Relaxed structures from a DFT study of the etch step (*O)3SiF + H2O(g) → (*O)2SiF(OH) + *OH (H2O breaking the Si-O back bond) on α-cristobalite SiO2(101) with 4.9 F per nm²

They can include metastable forms, forms that only their symmetry keeps from distorting, and reference structures, such as a clean host or a free molecule. Many lattices were held, and may come from another functional. Learned potentials proposed many of the starting structures, and made any amorphous part.

A slab (8 F, 10 H, 57 O and 32 Si atoms), relaxed in r2SCAN+rVV10 with the first 40 atoms held:
107
Lattice="12.8567 0 0 -2.0524 12.6918 0 0 0 22.5" pbc="T T F"
H 7.08 2.814 6
H 3.353 5.987 6
H -0.375 9.16 6
H 8.755 12.333 6
H 1.73 0.184 6.474
H 10.859 3.357 6.474
H 7.132 6.53 6.474
H 3.405 9.703 6.474
O 5.86 1.102 7.332
O 2.133 4.275 7.332
O 11.262 7.448 7.332
O 7.535 10.621 7.332
Si 6.589 2.542 7.355
Si 2.862 5.715 7.355
Si -0.866 8.888 7.355
Si 8.264 12.061 7.355
Si 2.254 0.295 7.843
O 9.267 0.518 7.774
Si 11.383 3.467 7.843
O 5.539 3.691 7.774
Si 7.656 6.64 7.843
O 1.812 6.864 7.774
Si 3.929 9.813 7.843
O 10.941 10.037 7.774
O 0 2.816 7.898
O 9.129 5.989 7.898
O 5.402 9.162 7.898
O 1.675 12.335 7.898
Si 5.232 0.017 8.345
O 2.383 1.84 8.29
Si 1.505 3.19 8.345
O 11.512 5.013 8.29
Si 10.634 6.363 8.345
O 7.785 8.186 8.29
Si 6.907 9.536 8.345
O 4.058 11.358 8.29
O 7.806 2.577 8.414
O 4.078 5.75 8.414
O 0.351 8.923 8.414
O 9.481 12.096 8.414
Si 9.104 1.719 8.846
Si 5.375 4.892 8.845
Si 1.649 8.065 8.846
Si 10.779 11.238 8.845
O 10.41 2.673 8.867
O 6.681 5.845 8.869
O 2.953 9.02 8.868
O -0.774 12.194 8.868
O 5.267 0.647 9.831
O 1.547 3.822 9.832
O 10.671 6.987 9.836
O 6.932 10.169 9.834
O 8.903 1.127 10.331
O 5.161 4.299 10.332
O 1.449 7.466 10.331
O 10.582 10.637 10.329
Si 4.754 0.336 11.328
O 0.35 2.061 11.336
Si 1.039 3.52 11.332
O 9.466 5.204 11.317
Si 10.15 6.666 11.33
O 5.692 8.402 11.293
Si 6.402 9.856 11.328
O 1.965 11.589 11.317
O 11.045 0.614 11.808
Si 9.551 1.231 11.81
O 3.694 1.474 11.767
O 7.304 3.794 11.794
Si 5.828 4.429 11.798
O -0.029 4.643 11.776
Si 2.084 7.597 11.813
O 9.078 7.789 11.768
Si -1.645 10.756 11.815
O 5.331 10.967 11.791
O 3.557 6.938 11.851
O -0.167 10.106 11.853
Si 12.536 0.958 12.297
O 9.668 2.77 12.288
Si 8.795 4.117 12.308
O 5.946 5.97 12.263
Si 5.06 7.31 12.291
O 2.227 9.144 12.253
Si 1.335 10.48 12.299
O -1.5 12.301 12.267
O 5.987 0.387 12.36
O 2.281 3.59 12.365
O 11.38 6.735 12.373
O 7.637 9.884 12.367
O 8.641 0.361 12.802
Si 3.556 2.708 12.792
O 4.894 3.61 12.836
Si -0.187 5.876 12.808
O 1.125 6.804 12.835
Si 8.929 9.026 12.797
O 10.244 9.953 12.819
Si 5.219 12.219 12.819
F 12.524 1.525 13.766
F 8.795 4.744 13.751
F 5.073 7.897 13.752
F 1.344 11.054 13.765
F 3.35 2.167 14.253
F -0.406 5.317 14.257
F 8.713 8.476 14.25
F 4.987 11.668 14.269
O 7.112 2.252 14.413
H 6.24 2.662 14.388
H 7.376 2.292 15.338

A slab (8 F, 10 H, 57 O and 32 Si atoms), relaxed in r2SCAN+rVV10 with the first 40 atoms held:
107
Lattice="12.8567 0 0 -2.0524 12.6918 0 0 0 22.5" pbc="T T F"
H 7.08 2.814 6
H 3.353 5.987 6
H -0.375 9.16 6
H 8.755 12.333 6
H 1.73 0.184 6.474
H 10.859 3.357 6.474
H 7.132 6.53 6.474
H 3.405 9.703 6.474
O 5.86 1.102 7.332
O 2.133 4.275 7.332
O 11.262 7.448 7.332
O 7.535 10.621 7.332
Si 6.589 2.542 7.355
Si 2.862 5.715 7.355
Si -0.866 8.888 7.355
Si 8.264 12.061 7.355
Si 2.254 0.295 7.843
O 9.267 0.518 7.774
Si 11.383 3.467 7.843
O 5.539 3.691 7.774
Si 7.656 6.64 7.843
O 1.812 6.864 7.774
Si 3.929 9.813 7.843
O 10.941 10.037 7.774
O 0 2.816 7.898
O 9.129 5.989 7.898
O 5.402 9.162 7.898
O 1.675 12.335 7.898
Si 5.232 0.017 8.345
O 2.383 1.84 8.29
Si 1.505 3.19 8.345
O 11.512 5.013 8.29
Si 10.634 6.363 8.345
O 7.785 8.186 8.29
Si 6.907 9.536 8.345
O 4.058 11.358 8.29
O 7.806 2.577 8.414
O 4.078 5.75 8.414
O 0.351 8.923 8.414
O 9.481 12.096 8.414
Si 9.104 1.718 8.84
Si 5.377 4.892 8.845
Si 1.647 8.061 8.846
Si 10.773 11.237 8.843
O 10.408 2.674 8.866
O 6.681 5.848 8.867
O 2.952 9.019 8.869
O -0.774 12.187 8.869
O 1.554 3.837 9.825
O 10.7 7.023 9.819
O 6.936 10.166 9.838
O 5.269 0.608 9.856
O 8.914 1.117 10.324
O 5.19 4.293 10.331
O 1.449 7.422 10.313
O 10.509 10.655 10.323
O 9.338 5.343 11.243
O 0.348 2.073 11.3
Si 1.027 3.537 11.318
Si 10.137 6.742 11.3
Si 6.421 9.912 11.347
Si 4.709 0.346 11.351
O 5.665 8.479 11.358
O 1.879 11.619 11.356
O 3.691 1.544 11.725
O -0.072 4.637 11.743
O 9.112 7.904 11.727
O -0.223 10.077 11.729
O 11.049 0.645 11.838
Si 9.596 1.348 11.761
Si 5.822 4.453 11.812
Si 2.051 7.581 11.806
Si -1.669 10.776 11.784
O 5.435 11.092 11.799
O 7.296 3.793 11.872
O 3.545 6.969 11.875
O 9.783 2.922 12.089
Si 8.811 4.195 12.234
O 5.954 6.01 12.221
O 2.121 9.128 12.221
O -1.478 12.32 12.222
Si 12.561 0.974 12.28
Si 5.049 7.339 12.31
Si 1.243 10.467 12.286
O 2.245 3.616 12.374
O 11.34 6.718 12.375
O 7.647 9.937 12.396
O 5.883 0.339 12.467
O 8.581 0.687 12.828
Si 3.541 2.749 12.788
O 4.852 3.679 12.839
Si -0.222 5.856 12.792
O 1.099 6.768 12.821
Si 8.945 9.088 12.807
O 10.246 10.029 12.856
Si 4.715 11.805 13.058
F 3.639 10.715 13.537
F 8.889 4.725 13.716
H 8.827 0.594 13.757
F 12.573 1.538 13.752
F 5.075 7.865 13.796
F 1.048 10.994 13.757
F 3.319 2.165 14.229
F -0.444 5.286 14.237
F 8.734 8.485 14.241
O 5.491 12.017 14.481
H 5.119 11.486 15.191

A slab (8 F, 10 H, 57 O and 32 Si atoms), relaxed in r2SCAN+rVV10 with the first 40 atoms held:
107
Lattice="12.8567 0 0 -2.0524 12.6918 0 0 0 22.5" pbc="T T F"
H 7.08 2.814 6
H 3.353 5.987 6
H -0.375 9.16 6
H 8.755 12.333 6
H 1.73 0.184 6.474
H 10.859 3.357 6.474
H 7.132 6.53 6.474
H 3.405 9.703 6.474
O 5.86 1.102 7.332
O 2.133 4.275 7.332
O 11.262 7.448 7.332
O 7.535 10.621 7.332
Si 6.589 2.542 7.355
Si 2.862 5.715 7.355
Si -0.866 8.888 7.355
Si 8.264 12.061 7.355
Si 2.254 0.295 7.843
O 9.267 0.518 7.774
Si 11.383 3.467 7.843
O 5.539 3.691 7.774
Si 7.656 6.64 7.843
O 1.812 6.864 7.774
Si 3.929 9.813 7.843
O 10.941 10.037 7.774
O 0 2.816 7.898
O 9.129 5.989 7.898
O 5.402 9.162 7.898
O 1.675 12.335 7.898
Si 5.232 0.017 8.345
O 2.383 1.84 8.29
Si 1.505 3.19 8.345
O 11.512 5.013 8.29
Si 10.634 6.363 8.345
O 7.785 8.186 8.29
Si 6.907 9.536 8.345
O 4.058 11.358 8.29
O 7.806 2.577 8.414
O 4.078 5.75 8.414
O 0.351 8.923 8.414
O 9.481 12.096 8.414
Si 9.103 1.719 8.844
Si 5.376 4.891 8.846
Si 1.649 8.065 8.846
Si 10.779 11.238 8.847
O 10.409 2.673 8.869
O 6.681 5.847 8.868
O 2.953 9.021 8.868
O -0.772 12.192 8.867
O 5.275 0.651 9.832
O 1.541 3.813 9.836
O 10.658 6.996 9.834
O 6.944 10.168 9.83
O 8.889 1.127 10.332
O 5.177 4.292 10.332
O 1.455 7.463 10.329
O 10.579 10.647 10.332
Si 4.774 0.352 11.334
O 0.347 2.032 11.328
Si 1.026 3.495 11.332
O 9.427 5.23 11.301
Si 10.134 6.685 11.33
O 5.702 8.42 11.321
Si 6.436 9.859 11.328
O 2.033 11.585 11.343
O 11.039 0.624 11.787
Si 9.562 1.256 11.796
O 3.707 1.474 11.782
O 7.29 3.766 11.846
Si 5.817 4.426 11.812
O -0.046 4.618 11.772
O 3.567 6.936 11.847
Si 2.089 7.584 11.813
O 9.061 7.793 11.794
O -0.13 10.135 11.798
Si -1.624 10.749 11.81
O 5.376 10.995 11.77
O 5.961 5.974 12.249
Si 12.527 0.942 12.312
O 9.678 2.796 12.264
Si 8.791 4.136 12.294
Si 5.068 7.309 12.298
O 2.234 9.129 12.263
Si 1.359 10.477 12.296
O -1.509 12.287 12.29
O 6.021 0.424 12.361
O 2.261 3.57 12.37
O 11.373 6.718 12.363
O 7.675 9.914 12.355
O 8.634 0.434 12.838
Si 3.547 2.709 12.81
O 4.861 3.635 12.838
Si -0.194 5.858 12.796
O 1.124 6.781 12.82
Si 8.953 9.048 12.819
O 10.329 9.873 12.802
Si 5.24 12.23 12.794
F 12.522 1.565 13.758
F 8.798 4.716 13.757
F 5.071 7.877 13.766
F 1.337 11.036 13.768
F 3.322 2.155 14.261
F -0.412 5.311 14.251
F 8.714 8.501 14.269
F 5.028 11.694 14.255
O 8.823 11.776 14.394
H 7.955 12.193 14.352
H 9.087 11.845 15.317

A slab (8 F, 10 H, 57 O and 32 Si atoms), relaxed in r2SCAN+rVV10 with the first 40 atoms held:
107
Lattice="12.8567 0 0 -2.0524 12.6918 0 0 0 22.5" pbc="T T F"
H 7.08 2.814 6
H 3.353 5.987 6
H -0.375 9.16 6
H 8.755 12.333 6
H 1.73 0.184 6.474
H 10.859 3.357 6.474
H 7.132 6.53 6.474
H 3.405 9.703 6.474
O 5.86 1.102 7.332
O 2.133 4.275 7.332
O 11.262 7.448 7.332
O 7.535 10.621 7.332
Si 6.589 2.542 7.355
Si 2.862 5.715 7.355
Si -0.866 8.888 7.355
Si 8.264 12.061 7.355
Si 2.254 0.295 7.843
O 9.267 0.518 7.774
Si 11.383 3.467 7.843
O 5.539 3.691 7.774
Si 7.656 6.64 7.843
O 1.812 6.864 7.774
Si 3.929 9.813 7.843
O 10.941 10.037 7.774
O 0 2.816 7.898
O 9.129 5.989 7.898
O 5.402 9.162 7.898
O 1.675 12.335 7.898
Si 5.232 0.017 8.345
O 2.383 1.84 8.29
Si 1.505 3.19 8.345
O 11.512 5.013 8.29
Si 10.634 6.363 8.345
O 7.785 8.186 8.29
Si 6.907 9.536 8.345
O 4.058 11.358 8.29
O 7.806 2.577 8.414
O 4.078 5.75 8.414
O 0.351 8.923 8.414
O 9.481 12.096 8.414
Si 9.104 1.719 8.845
Si 5.376 4.892 8.844
Si 10.779 11.238 8.845
O 10.409 2.673 8.868
O 6.681 5.846 8.867
Si 1.652 8.061 8.85
O 2.951 9.024 8.864
O -0.773 12.193 8.867
O 5.263 0.652 9.832
O 1.531 3.82 9.834
O 10.66 6.995 9.833
O 6.94 10.175 9.83
O 8.893 1.13 10.331
O 5.168 4.295 10.328
O 1.484 7.436 10.326
O 10.568 10.65 10.331
Si 4.676 0.426 11.316
O 0.197 2.156 11.338
Si 0.955 3.585 11.322
O 9.315 5.313 11.308
Si 10.076 6.74 11.315
O 5.579 8.5 11.295
Si 6.352 9.919 11.309
O 1.815 11.721 11.327
O 3.671 1.627 11.695
O -0.077 4.764 11.702
O 9.04 7.917 11.699
O 5.32 11.098 11.696
Si 9.488 1.304 11.825
Si 5.769 4.483 11.817
Si 2.049 7.663 11.833
Si -1.702 10.825 11.828
O 10.955 0.638 11.915
O 7.227 3.798 11.913
O -0.238 10.155 11.928
O 3.513 6.995 11.991
O 2.2 9.248 12.091
O 9.639 2.861 12.225
O 5.94 6.046 12.184
O -1.548 12.383 12.226
Si 12.465 1.024 12.32
Si 8.738 4.191 12.308
Si 5.04 7.372 12.31
Si 1.282 10.543 12.283
O 5.877 0.429 12.396
O 2.158 3.631 12.397
O 11.267 6.772 12.402
O 7.546 9.94 12.395
O 8.487 0.547 12.837
Si 3.48 2.8 12.789
O 4.766 3.763 12.85
Si -0.255 5.954 12.785
O 1.011 6.939 12.822
Si 8.866 9.103 12.783
O 10.151 10.069 12.835
Si 5.144 12.282 12.779
F 12.512 1.571 13.794
F 8.791 4.758 13.774
F 5.219 7.931 13.776
F 1.372 11.038 13.78
F 3.285 2.17 14.212
F -0.44 5.334 14.213
F 8.673 8.49 14.214
F 4.944 11.657 14.207
O 2.683 8.432 14.92
H 3.615 8.582 15.106
H 2.237 9.206 15.278

A slab (8 F, 10 H, 57 O and 32 Si atoms), relaxed in r2SCAN+rVV10 with the first 40 atoms held:
107
Lattice="12.8567 0 0 -2.0524 12.6918 0 0 0 22.5" pbc="T T F"
H 7.08 2.814 6
H 3.353 5.987 6
H -0.375 9.16 6
H 8.755 12.333 6
H 1.73 0.184 6.474
H 10.859 3.357 6.474
H 7.132 6.53 6.474
H 3.405 9.703 6.474
O 5.86 1.102 7.332
O 2.133 4.275 7.332
O 11.262 7.448 7.332
O 7.535 10.621 7.332
Si 6.589 2.542 7.355
Si 2.862 5.715 7.355
Si -0.866 8.888 7.355
Si 8.264 12.061 7.355
Si 2.254 0.295 7.843
O 9.267 0.518 7.774
Si 11.383 3.467 7.843
O 5.539 3.691 7.774
Si 7.656 6.64 7.843
O 1.812 6.864 7.774
Si 3.929 9.813 7.843
O 10.941 10.037 7.774
O 0 2.816 7.898
O 9.129 5.989 7.898
O 5.402 9.162 7.898
O 1.675 12.335 7.898
Si 5.232 0.017 8.345
O 2.383 1.84 8.29
Si 1.505 3.19 8.345
O 11.512 5.013 8.29
Si 10.634 6.363 8.345
O 7.785 8.186 8.29
Si 6.907 9.536 8.345
O 4.058 11.358 8.29
O 7.806 2.577 8.414
O 4.078 5.75 8.414
O 0.351 8.923 8.414
O 9.481 12.096 8.414
Si 9.104 1.72 8.846
Si 5.375 4.892 8.845
Si 1.649 8.064 8.846
Si 10.779 11.238 8.846
O 10.41 2.673 8.867
O 6.681 5.845 8.869
O 2.953 9.02 8.868
O -0.774 12.193 8.868
O 5.27 0.648 9.831
O 1.547 3.82 9.834
O 10.673 6.987 9.836
O 6.934 10.168 9.834
O 8.9 1.128 10.331
O 5.158 4.3 10.331
O 1.45 7.465 10.331
O 10.581 10.638 10.329
Si 4.758 0.331 11.326
O 0.353 2.056 11.338
Si 1.044 3.514 11.335
O 9.481 5.194 11.313
Si 10.156 6.659 11.329
O 5.7 8.393 11.288
Si 6.407 9.848 11.327
O 1.97 11.584 11.309
O 11.044 0.61 11.798
Si 9.551 1.227 11.809
O 3.698 1.466 11.771
O 7.309 3.796 11.774
Si 5.831 4.424 11.796
O -0.024 4.636 11.783
O 3.56 6.937 11.848
Si 2.087 7.595 11.812
O 9.078 7.775 11.775
O -0.165 10.106 11.848
Si -1.645 10.752 11.814
O 5.333 10.954 11.795
Si 12.532 0.953 12.296
O 9.665 2.763 12.296
Si 8.796 4.113 12.301
O 5.948 5.964 12.266
Si 5.064 7.305 12.289
O 2.228 9.142 12.254
Si 1.337 10.479 12.294
O -1.504 12.295 12.274
O 5.992 0.377 12.358
O 2.286 3.58 12.367
O 11.387 6.732 12.371
O 7.642 9.876 12.365
O 8.646 0.349 12.8
Si 3.565 2.703 12.795
O 4.9 3.605 12.834
Si -0.182 5.872 12.81
O 1.132 6.799 12.835
Si 8.932 9.017 12.798
O 10.249 9.941 12.817
Si 5.222 12.209 12.817
F 8.792 4.747 13.743
F 5.076 7.897 13.748
F 12.504 1.522 13.765
F 1.344 11.057 13.758
F 3.358 2.164 14.256
F -0.403 5.322 14.262
F 8.716 8.473 14.253
F 4.991 11.667 14.271
O 7.181 2.262 14.39
H 6.321 2.665 14.55
H 7.62 2.264 15.247

A slab (8 F, 10 H, 57 O and 32 Si atoms), relaxed in r2SCAN+rVV10 with the first 40 atoms held:
107
Lattice="12.8567 0 0 -2.0524 12.6918 0 0 0 22.5" pbc="T T F"
H 7.08 2.814 6
H 3.353 5.987 6
H -0.375 9.16 6
H 8.755 12.333 6
H 1.73 0.184 6.474
H 10.859 3.357 6.474
H 7.132 6.53 6.474
H 3.405 9.703 6.474
O 5.86 1.102 7.332
O 2.133 4.275 7.332
O 11.262 7.448 7.332
O 7.535 10.621 7.332
Si 6.589 2.542 7.355
Si 2.862 5.715 7.355
Si -0.866 8.888 7.355
Si 8.264 12.061 7.355
Si 2.254 0.295 7.843
O 9.267 0.518 7.774
Si 11.383 3.467 7.843
O 5.539 3.691 7.774
Si 7.656 6.64 7.843
O 1.812 6.864 7.774
Si 3.929 9.813 7.843
O 10.941 10.037 7.774
O 0 2.816 7.898
O 9.129 5.989 7.898
O 5.402 9.162 7.898
O 1.675 12.335 7.898
Si 5.232 0.017 8.345
O 2.383 1.84 8.29
Si 1.505 3.19 8.345
O 11.512 5.013 8.29
Si 10.634 6.363 8.345
O 7.785 8.186 8.29
Si 6.907 9.536 8.345
O 4.058 11.358 8.29
O 7.806 2.577 8.414
O 4.078 5.75 8.414
O 0.351 8.923 8.414
O 9.481 12.096 8.414
Si 5.379 4.893 8.847
Si 1.65 8.067 8.842
Si 10.781 11.239 8.846
Si 9.101 1.716 8.85
O 10.407 2.671 8.866
O 6.683 5.844 8.866
O 2.955 9.019 8.868
O -0.772 12.195 8.867
O 5.267 0.659 9.825
O 1.527 3.814 9.837
O 10.666 6.989 9.835
O 6.925 10.176 9.827
O 8.886 1.124 10.335
O 5.177 4.307 10.337
O 1.437 7.482 10.33
O 10.61 10.648 10.338
O 5.815 8.281 11.243
Si 4.687 0.448 11.307
O 0.119 2.151 11.292
Si 0.915 3.558 11.307
O 9.293 5.352 11.343
Si 10.093 6.759 11.325
Si 6.362 9.816 11.296
O 2.001 11.66 11.408
O 3.52 1.537 11.597
O -0.101 4.75 11.687
O 9.082 7.951 11.708
O 5.152 10.813 11.668
Si 9.462 1.317 11.831
Si 5.748 4.4 11.848
O 3.542 6.99 11.848
Si 2.063 7.633 11.812
Si -1.668 10.852 11.836
O 7.23 3.758 11.928
O 10.909 0.611 11.956
O -0.181 10.231 11.962
O 9.669 2.888 12.172
O 2.196 9.182 12.249
O -1.557 12.415 12.222
Si 12.422 1.031 12.31
Si 8.738 4.192 12.31
Si 5.063 7.306 12.278
O 5.841 0.74 12.383
O 2.101 3.568 12.406
O 5.874 5.924 12.359
O 11.308 6.789 12.391
O 7.56 9.955 12.378
Si 1.348 10.54 12.355
H 4.929 10.844 12.616
Si 3.408 2.686 12.732
O 4.73 3.597 12.8
Si -0.239 5.933 12.776
O 1.08 6.855 12.825
Si 8.887 9.14 12.783
O 10.185 10.093 12.842
O 8.452 0.644 12.884
Si 6.977 0.547 13.498
F 5.066 8.003 13.695
F 12.498 1.613 13.771
F 8.788 4.717 13.793
F 1.448 11.06 13.846
F 3.236 2.01 14.141
F -0.438 5.324 14.208
F 8.695 8.533 14.219
O 4.793 11.774 14.196
F 6.781 1.684 14.569
H 4.065 11.613 14.804

A slab (8 F, 10 H, 57 O and 32 Si atoms), relaxed in r2SCAN+rVV10 with the first 40 atoms held:
107
Lattice="12.8567 0 0 -2.0524 12.6918 0 0 0 22.5" pbc="T T F"
H 7.08 2.814 6
H 3.353 5.987 6
H -0.375 9.16 6
H 8.755 12.333 6
H 1.73 0.184 6.474
H 10.859 3.357 6.474
H 7.132 6.53 6.474
H 3.405 9.703 6.474
O 5.86 1.102 7.332
O 2.133 4.275 7.332
O 11.262 7.448 7.332
O 7.535 10.621 7.332
Si 6.589 2.542 7.355
Si 2.862 5.715 7.355
Si -0.866 8.888 7.355
Si 8.264 12.061 7.355
Si 2.254 0.295 7.843
O 9.267 0.518 7.774
Si 11.383 3.467 7.843
O 5.539 3.691 7.774
Si 7.656 6.64 7.843
O 1.812 6.864 7.774
Si 3.929 9.813 7.843
O 10.941 10.037 7.774
O 0 2.816 7.898
O 9.129 5.989 7.898
O 5.402 9.162 7.898
O 1.675 12.335 7.898
Si 5.232 0.017 8.345
O 2.383 1.84 8.29
Si 1.505 3.19 8.345
O 11.512 5.013 8.29
Si 10.634 6.363 8.345
O 7.785 8.186 8.29
Si 6.907 9.536 8.345
O 4.058 11.358 8.29
O 7.806 2.577 8.414
O 4.078 5.75 8.414
O 0.351 8.923 8.414
O 9.481 12.096 8.414
Si 9.101 1.716 8.849
Si 5.378 4.893 8.847
Si 1.651 8.067 8.844
Si 10.78 11.239 8.844
O 10.407 2.672 8.865
O 6.683 5.845 8.867
O 2.956 9.019 8.868
O -0.772 12.193 8.867
O 5.259 0.644 9.833
O 1.531 3.82 9.834
O 10.667 6.995 9.833
O 6.936 10.176 9.826
O 8.891 1.123 10.336
O 5.179 4.305 10.338
O 1.445 7.483 10.333
O 10.589 10.648 10.333
O 5.818 8.277 11.237
Si 4.699 0.428 11.324
O 0.157 2.141 11.296
Si 0.935 3.558 11.309
O 9.297 5.355 11.335
Si 10.096 6.76 11.322
Si 6.36 9.813 11.288
O 2.002 11.648 11.438
O 3.545 1.527 11.63
O 5.144 10.81 11.636
O -0.096 4.735 11.696
O 9.082 7.949 11.714
Si 9.488 1.321 11.823
Si 5.761 4.397 11.845
Si 2.065 7.633 11.819
Si -1.668 10.839 11.823
O 10.935 0.614 11.937
O 7.244 3.755 11.918
O 3.547 6.993 11.859
O -0.188 10.2 11.909
O 9.691 2.894 12.159
O -1.538 12.4 12.217
Si 12.448 1.02 12.305
Si 8.75 4.19 12.3
Si 5.072 7.303 12.276
O 2.189 9.177 12.27
O 5.877 0.701 12.382
O 2.13 3.58 12.396
O 5.883 5.922 12.354
O 11.313 6.783 12.386
O 7.55 9.955 12.383
Si 1.323 10.527 12.367
H 4.877 10.83 12.573
Si 3.426 2.69 12.747
O 4.755 3.591 12.807
Si -0.237 5.925 12.778
O 1.084 6.842 12.825
Si 8.883 9.143 12.781
O 10.182 10.094 12.838
O 8.492 0.649 12.89
Si 7.009 0.529 13.495
F 5.093 8.004 13.693
F 12.515 1.595 13.77
F 8.8 4.713 13.784
F 1.33 11.039 13.856
F 3.234 2.042 14.164
F -0.445 5.323 14.212
F 8.686 8.546 14.223
O 4.713 11.756 14.159
F 6.846 1.661 14.577
H 5.215 11.477 14.93

A slab (8 F, 10 H, 57 O and 32 Si atoms), relaxed in r2SCAN+rVV10 with the first 40 atoms held:
107
Lattice="12.8567 0 0 -2.0524 12.6918 0 0 0 22.5" pbc="T T F"
H 7.08 2.814 6
H 3.353 5.987 6
H -0.375 9.16 6
H 8.755 12.333 6
H 1.73 0.184 6.474
H 10.859 3.357 6.474
H 7.132 6.53 6.474
H 3.405 9.703 6.474
O 5.86 1.102 7.332
O 2.133 4.275 7.332
O 11.262 7.448 7.332
O 7.535 10.621 7.332
Si 6.589 2.542 7.355
Si 2.862 5.715 7.355
Si -0.866 8.888 7.355
Si 8.264 12.061 7.355
Si 2.254 0.295 7.843
O 9.267 0.518 7.774
Si 11.383 3.467 7.843
O 5.539 3.691 7.774
Si 7.656 6.64 7.843
O 1.812 6.864 7.774
Si 3.929 9.813 7.843
O 10.941 10.037 7.774
O 0 2.816 7.898
O 9.129 5.989 7.898
O 5.402 9.162 7.898
O 1.675 12.335 7.898
Si 5.232 0.017 8.345
O 2.383 1.84 8.29
Si 1.505 3.19 8.345
O 11.512 5.013 8.29
Si 10.634 6.363 8.345
O 7.785 8.186 8.29
Si 6.907 9.536 8.345
O 4.058 11.358 8.29
O 7.806 2.577 8.414
O 4.078 5.75 8.414
O 0.351 8.923 8.414
O 9.481 12.096 8.414
Si 5.378 4.891 8.848
Si 1.649 8.065 8.846
Si 10.78 11.24 8.843
Si 9.102 1.716 8.851
O 10.407 2.672 8.864
O 6.681 5.846 8.866
O 2.955 9.025 8.877
O -0.77 12.192 8.867
O 5.259 0.64 9.834
O 1.537 3.823 9.831
O 10.661 6.992 9.834
O 6.927 10.162 9.834
O 8.891 1.115 10.33
O 5.173 4.3 10.335
O 1.447 7.479 10.335
O 10.591 10.646 10.329
O 5.78 8.271 11.232
Si 4.739 0.42 11.345
O 0.177 2.125 11.277
Si 0.948 3.544 11.308
O 9.316 5.323 11.331
Si 10.095 6.738 11.326
Si 6.368 9.786 11.302
H 4.289 10.597 11.434
O 2.109 11.596 11.433
O 3.553 1.471 11.677
O -0.083 4.718 11.705
O 9.074 7.922 11.725
Si 9.49 1.287 11.823
Si 5.766 4.378 11.839
Si 2.062 7.611 11.825
Si -1.656 10.834 11.815
O 5.173 10.78 11.777
O 10.952 0.601 11.896
O 7.249 3.745 11.888
O 3.541 6.966 11.864
O -0.161 10.214 11.873
O 9.682 2.859 12.177
O -1.529 12.39 12.22
Si 12.455 1.012 12.29
Si 8.752 4.164 12.3
O 5.887 5.906 12.348
Si 5.065 7.278 12.285
O 2.209 9.162 12.264
O 5.936 0.672 12.366
O 2.147 3.555 12.389
O 11.316 6.768 12.384
O 7.562 9.946 12.374
Si 1.343 10.518 12.36
Si 3.436 2.666 12.767
O 4.765 3.567 12.799
Si -0.24 5.907 12.785
O 1.076 6.835 12.83
Si 8.895 9.129 12.784
O 10.205 10.066 12.823
O 8.522 0.56 12.866
Si 7.05 0.502 13.527
F 12.51 1.599 13.749
F 5.091 7.98 13.697
F 8.787 4.706 13.776
F 1.33 11.041 13.841
H 4.981 11.048 14.059
F 3.236 2.052 14.195
F -0.446 5.308 14.218
F 8.691 8.55 14.226
F 6.895 1.763 14.458
O 4.781 11.903 14.453

A slab (8 F, 10 H, 57 O and 32 Si atoms), relaxed in r2SCAN+rVV10 with the first 40 atoms held:
107
Lattice="12.8567 0 0 -2.0524 12.6918 0 0 0 22.5" pbc="T T F"
H 7.08 2.814 6
H 3.353 5.987 6
H -0.375 9.16 6
H 8.755 12.333 6
H 1.73 0.184 6.474
H 10.859 3.357 6.474
H 7.132 6.53 6.474
H 3.405 9.703 6.474
O 5.86 1.102 7.332
O 2.133 4.275 7.332
O 11.262 7.448 7.332
O 7.535 10.621 7.332
Si 6.589 2.542 7.355
Si 2.862 5.715 7.355
Si -0.866 8.888 7.355
Si 8.264 12.061 7.355
Si 2.254 0.294 7.843
O 9.266 0.518 7.774
Si 11.383 3.467 7.843
O 5.539 3.691 7.774
Si 7.656 6.64 7.843
O 1.812 6.864 7.774
Si 3.929 9.813 7.843
O 10.942 10.037 7.774
O 0 2.816 7.898
O 9.129 5.989 7.898
O 5.402 9.162 7.898
O 1.675 12.335 7.898
Si 5.232 0.017 8.345
O 2.383 1.84 8.29
Si 1.505 3.19 8.345
O 11.512 5.013 8.29
Si 10.634 6.363 8.345
O 7.785 8.186 8.29
Si 6.907 9.536 8.345
O 4.058 11.358 8.29
O 7.806 2.577 8.414
O 4.078 5.75 8.414
O 0.351 8.923 8.414
O 9.48 12.096 8.414
Si 5.378 4.893 8.847
Si 1.651 8.068 8.842
Si 10.781 11.239 8.846
Si 9.101 1.715 8.85
O 10.407 2.671 8.866
O 6.683 5.845 8.867
O 2.955 9.019 8.869
O -0.772 12.195 8.868
O 5.265 0.657 9.826
O 1.53 3.815 9.836
O 10.668 6.991 9.834
O 6.927 10.177 9.827
O 8.887 1.123 10.336
O 5.177 4.307 10.338
O 1.439 7.483 10.331
O 10.605 10.649 10.337
O 5.826 8.279 11.249
Si 4.698 0.442 11.313
O 0.136 2.145 11.295
Si 0.925 3.555 11.308
O 9.304 5.349 11.344
Si 10.101 6.757 11.326
Si 6.37 9.815 11.297
O 2.015 11.653 11.417
O 3.53 1.527 11.614
O -0.096 4.741 11.693
O 9.087 7.945 11.715
O 5.157 10.81 11.669
Si 9.472 1.314 11.828
Si 5.755 4.397 11.846
O 3.55 6.989 11.841
Si 2.069 7.63 11.811
Si -1.663 10.847 11.832
O 10.92 0.608 11.946
O 7.238 3.757 11.919
O -0.175 10.224 11.942
O 9.677 2.884 12.172
O -1.548 12.409 12.224
Si 12.432 1.025 12.309
Si 8.745 4.188 12.308
Si 5.069 7.303 12.278
O 2.199 9.177 12.258
O 5.862 0.733 12.378
O 2.115 3.57 12.403
O 5.878 5.921 12.36
O 11.319 6.788 12.388
O 7.571 9.958 12.376
Si 1.349 10.535 12.356
H 4.915 10.821 12.613
Si 3.418 2.684 12.739
O 4.743 3.591 12.801
Si -0.232 5.928 12.778
O 1.091 6.845 12.825
Si 8.894 9.139 12.785
O 10.197 10.087 12.842
O 8.468 0.638 12.886
Si 6.993 0.539 13.499
F 5.065 7.996 13.697
F 12.502 1.605 13.772
F 8.79 4.71 13.791
F 1.423 11.053 13.848
F 3.24 2.022 14.153
F -0.434 5.326 14.212
F 8.698 8.539 14.223
O 4.805 11.769 14.2
F 6.794 1.677 14.57
H 4.128 11.631 14.869
